Relaxed structures from a DFT study of interstitial H in amorphous In-Ga oxide (In:Ga = 1:2)

They can include metastable forms and reference structures, such as a clean host or a free molecule. Learned potentials proposed many of the starting structures, and made any amorphous part.

A periodic cell (Ga48HIn24O108, charge -1), relaxed in HSE06:
181
Lattice="13.0356 0 0 0 13.0356 0 0 0 13.0356" pbc="T T T"
O 3.928 2.749 0.129
O 1.139 6.439 0.11
Ga 10.991 0.433 0.269
O 11.486 2.19 0.347
O 6.457 4.63 0.33
O 4.315 10.884 0.392
Ga 0.055 3.142 0.548
O 6.188 8.771 0.459
O 3.899 5.649 0.727
O 8.804 8.267 0.692
Ga 9.978 9.781 0.707
In 2.833 1.069 0.943
Ga 4.779 4.071 1.034
O 3.316 8.496 0.981
In 2.376 10.418 1.283
In 5.713 12.182 1.277
O 7.201 2.287 1.432
Ga 7.913 4.071 1.403
In 10.352 6.817 1.358
O 0.519 9.338 1.416
Ga 0.918 5.88 1.838
O 1.586 12.485 1.803
O 0.973 4.01 1.873
O 8.924 10.671 1.922
O 10.915 12.623 1.889
O 10.957 8.745 1.995
O 9.082 5.346 2.084
In 7.396 9.215 2.118
In 4.137 7.081 2.226
O 4.378 0.344 2.265
O 12.211 6.206 2.319
O 7.544 12.95 2.502
Ga 9.286 12.313 2.679
O 4.755 3.747 2.833
O 6.088 10.758 2.813
In 12.822 12.808 2.825
Ga 12.483 9.17 2.923
O 2.286 1.814 2.965
O 12.497 1.828 2.997
O 5.906 6.175 3.032
O 2.285 6.347 2.998
Ga 7.63 1.773 3.179
O 2.97 10.665 3.291
O 7.529 3.807 3.399
Ga 0.936 3.019 3.453
O 9.471 1.554 3.565
In 2.839 12.702 3.579
O 4.875 8.396 3.657
O 12.584 10.882 3.661
Ga 4.594 10.132 3.803
O 7.774 8.323 3.928
Ga 8.817 5.185 3.979
Ga 11.094 2.538 4.051
Ga 5.913 4.627 4.111
In 3.877 2.497 4.239
O 9.986 6.691 4.205
O 12.585 3.916 4.431
In 12.021 6.129 4.404
O 12.885 8.097 4.376
In 6.832 12.034 4.442
Ga 6.22 7.37 4.48
O 9.223 12.132 4.518
O 6.797 1.051 4.712
Ga 2.652 5.637 4.668
O 2.219 3.811 4.76
O 10.007 3.96 4.764
O 1.013 12.786 4.789
Ga 9.302 8.213 4.966
O 3.543 0.693 5.237
O 7.32 5.816 5.179
O 4.294 6.072 5.26
Ga 0.399 11.109 5.285
O 5.092 11.058 5.299
O 5.363 3.389 5.421
O 10.43 9.584 5.426
Ga 9.335 0.753 5.462
O 11.127 1.313 5.514
O 1.139 6.14 5.606
O 7.565 10.51 5.698
O 1.585 9.821 5.787
Ga 0.994 8.004 5.94
Ga 9.301 10.94 6.119
O 5.928 8.107 6.235
Ga 1.985 0.723 6.312
In 0.457 4.21 6.335
O 8.545 2.177 6.408
O 11.652 5.628 6.391
O 0.698 2.029 6.501
In 6.463 2.105 6.6
Ga 9.73 3.543 6.573
Ga 6.035 9.959 6.638
O 9.004 7.578 6.765
O 2.853 8.002 6.75
O 12.379 11.175 6.775
Ga 4.458 7.081 6.934
O 9.245 12.595 6.966
Ga 12.07 1.492 7.073
Ga 7.426 6.159 7.095
O 8.897 4.982 7.345
Ga 10.28 6.295 7.32
O 12.663 8.199 7.322
Ga 11.475 9.642 7.255
Ga 2.749 9.833 7.264
O 2.127 12.112 7.281
O 6.211 0.241 7.521
O 3.269 1.491 7.604
O 11.243 3.122 7.583
O 5.662 5.722 7.553
O 4.462 10.5 7.714
O 9.754 10.038 7.845
In 4.213 12.667 7.78
O 0.721 4.419 8.309
O 7.031 10.048 8.277
O 12.154 0.376 8.475
O 6.423 3.171 8.53
Ga 8.45 8.817 8.455
In 0.437 11.661 8.592
In 8.023 12.735 8.594
O 3.362 4.36 8.654
O 7.559 7.152 8.761
O 4.636 7.914 8.815
Ga 5.185 4.519 8.88
O 1.913 9.673 8.931
Ga 2.967 2.554 8.991
O 10.756 6.196 9.075
O 8.848 1.542 9.266
In 11.895 4.384 9.259
O 12.125 10.053 9.254
In 0.269 8.221 9.366
O 2.004 7.082 9.462
Ga 1.811 5.245 9.614
Ga 7.768 2.905 9.83
In 5.556 10.564 9.751
O 4.314 12.35 9.844
Ga 6.048 7.315 9.865
Ga 3.216 8.422 9.929
In 10.732 1.009 10.053
O 9.35 8.583 10.099
O 1.58 2.545 10.189
O 9.591 12.101 10.231
O 1.384 12.431 10.244
O 6.921 12.159 10.27
O 4.187 2.41 10.413
O 5.586 5.547 10.405
O 0.05 5.643 10.405
O 8.233 4.549 10.536
In 10.468 10.244 10.536
O 10.79 3.249 10.561
In 9.411 6.502 10.604
O 6.309 8.91 10.825
O 3.797 10.029 10.926
In 0.34 1.034 11.011
In 5.246 0.73 11.145
Ga 2.783 11.664 11.23
O 6.905 2.136 11.311
O 2.598 4.832 11.304
O 12.945 8.159 11.442
Ga 2.829 3.013 11.647
O 3.808 7.621 11.567
Ga 6.895 5.144 11.668
O 7.652 6.841 11.667
Ga 8.196 12.073 11.661
Ga 12.609 6.293 12.031
O 3.442 0.122 12.195
Ga 7.575 8.649 12.225
O 8.585 10.336 12.187
Ga 10.646 3.555 12.348
O 10.733 6.567 12.305
Ga 2.868 6.298 12.4
O 1.463 10.712 12.384
O 11.317 10.211 12.504
O 9.272 0.417 12.585
O 1.353 2.147 12.733
Ga 4.486 9.131 12.68
Ga 0.053 9.517 12.659
O 6.715 12.977 12.695
O 12.166 4.531 12.814
H 0.033 12.006 12.783
O 12.665 12.886 12.78
Ga 7.845 1.675 12.853
O 8.966 3.356 13.008
